Relaxed surfaces of ScSnPd6 (Fm-3m)

Miller indices refer to the conventional cell with roughly a = 8.0 Å. A slab's termination, or an adsorbate's site, needn't be the most stable one. Unless it was free, the lattice is the bulk crystal's, which may come from another functional.

A (111) slab (18 Pd, 3 Sc and 3 Sn atoms), relaxed in r2SCAN with the first 8 atoms held:
24
Lattice="5.6375 0 0 -2.8188 4.8822 0 0 0 26.4075" pbc="T T F"
Pd 0 1.627 12.053
Sn 2.819 1.627 12.053
Pd -1.409 4.069 12.053
Pd 1.409 4.069 12.053
Pd 1.409 0.814 14.355
Pd 4.228 0.814 14.355
Sc 0 3.255 14.355
Pd 2.819 3.255 14.355
Pd 1.408 0.813 7.487
Pd 4.229 0.813 7.487
Sn 0 3.255 7.523
Pd 2.819 3.256 7.487
Sc 0 0 9.685
Pd 2.819 0.006 9.762
Pd 1.414 2.438 9.762
Pd 4.223 2.438 9.762
Sn 0 0 16.68
Pd 2.819 0.003 16.654
Pd 1.412 2.44 16.654
Pd 4.226 2.44 16.654
Pd 0 1.623 18.94
Sc 2.819 1.627 18.868
Pd -1.414 4.071 18.94
Pd 1.414 4.071 18.94

A (110) slab (24 Pd, 4 Sc and 4 Sn atoms), relaxed in r2SCAN:
32
Lattice="5.6375 0 0 0 7.9727 0 0 0 26.175" pbc="T T F"
Pd 1.393 1.972 7.63
Pd 4.244 1.972 7.63
Sc 0 0.072 8.905
Sn 0 3.959 8.948
Pd 2.819 4.014 8.919
Pd 2.819 7.95 8.897
Pd 1.388 5.985 10.191
Pd 4.25 5.985 10.191
Pd 1.417 1.984 10.329
Pd 4.22 1.984 10.329
Sc 2.819 4.023 11.648
Pd 0 4.006 11.703
Sn 2.819 7.916 11.659
Pd 0 7.963 11.68
Pd 1.415 1.999 13.099
Pd 4.222 1.999 13.099
Pd 1.404 5.985 13.076
Pd 4.234 5.985 13.076
Sc 0 0.037 14.527
Pd 2.819 0.02 14.472
Sn 0 3.929 14.516
Pd 2.819 3.977 14.495
Pd 1.401 5.97 15.846
Pd 4.236 5.97 15.846
Pd 1.431 1.999 15.984
Pd 4.207 1.999 15.984
Sn 2.819 7.945 17.227
Pd 0 0.027 17.256
Pd 0 3.964 17.278
Sc 2.819 4.058 17.27
Pd 1.425 5.958 18.545
Pd 4.212 5.958 18.545

A (331) slab (36 Pd, 6 Sc and 6 Sn atoms), relaxed in r2SCAN with the first 16 atoms held:
48
Lattice="5.6375 0 0 2.8188 12.2867 0 0 0 24.9598" pbc="T T F"
Sc 2.819 4.527 11.108
Pd 5.638 4.527 11.108
Pd 4.228 10.67 11.108
Pd 7.047 10.67 11.108
Sn 2.819 0.647 12.023
Pd 5.638 0.647 12.023
Pd 4.228 6.79 12.023
Pd 7.047 6.79 12.023
Pd 1.409 2.91 12.937
Pd 4.228 2.91 12.937
Pd 2.819 9.053 12.937
Sc 5.638 9.053 12.937
Pd 2.819 5.173 13.852
Sn 5.638 5.173 13.852
Pd 4.228 11.317 13.852
Pd 7.047 11.317 13.852
Pd 1.397 1.621 7.601
Pd 4.241 1.621 7.601
Pd 2.819 7.804 7.564
Sc 5.638 7.86 7.682
Sn 5.638 3.842 8.438
Pd 2.819 3.894 8.428
Pd 4.231 10.039 8.359
Pd 7.044 10.039 8.359
Sc 5.638 0.03 9.246
Pd 4.244 6.112 9.21
Pd 7.031 6.112 9.21
Pd 5.638 12.251 9.272
Pd 1.419 2.253 10.238
Pd 4.218 2.253 10.238
Sn 2.819 8.422 10.186
Pd 5.638 8.396 10.207
Pd 2.819 1.296 14.709
Pd 4.232 7.438 14.736
Pd 7.044 7.438 14.736
Sc 5.638 1.26 14.834
Pd 1.42 3.589 15.717
Pd 4.218 3.589 15.717
Sn 2.819 9.698 15.711
Pd 5.638 9.711 15.653
Sc 2.819 5.889 16.549
Pd 5.638 5.789 16.552
Pd 4.226 11.952 16.554
Pd 7.049 11.952 16.554
Sn 2.819 1.89 17.318
Pd 5.638 1.945 17.414
Pd 4.215 8.004 17.382
Pd 7.06 8.004 17.382

A (100) slab (18 Pd, 3 Sc and 3 Sn atoms), relaxed in r2SCAN with the first 8 atoms held:
24
Lattice="5.6375 0 0 0 5.6375 0 0 0 24.8658" pbc="T T F"
Sn 0 0 11.436
Pd 2.819 0 11.436
Pd 0 2.819 11.436
Sc 2.819 2.819 11.436
Pd 1.409 1.409 13.429
Pd 4.228 1.409 13.429
Pd 1.409 4.228 13.429
Pd 4.228 4.228 13.429
Pd 2.819 0 7.46
Pd 0 2.819 7.46
Sn 2.819 2.819 7.468
Sc 0 0 7.595
Pd 1.404 1.404 9.418
Pd 4.233 1.404 9.418
Pd 1.404 4.233 9.418
Pd 4.233 4.233 9.418
Pd 2.819 0 15.408
Pd 0 2.819 15.408
Sc 0 0 15.517
Sn 2.819 2.819 15.46
Pd 1.402 1.402 17.349
Pd 4.235 1.402 17.349
Pd 1.402 4.235 17.349
Pd 4.235 4.235 17.349
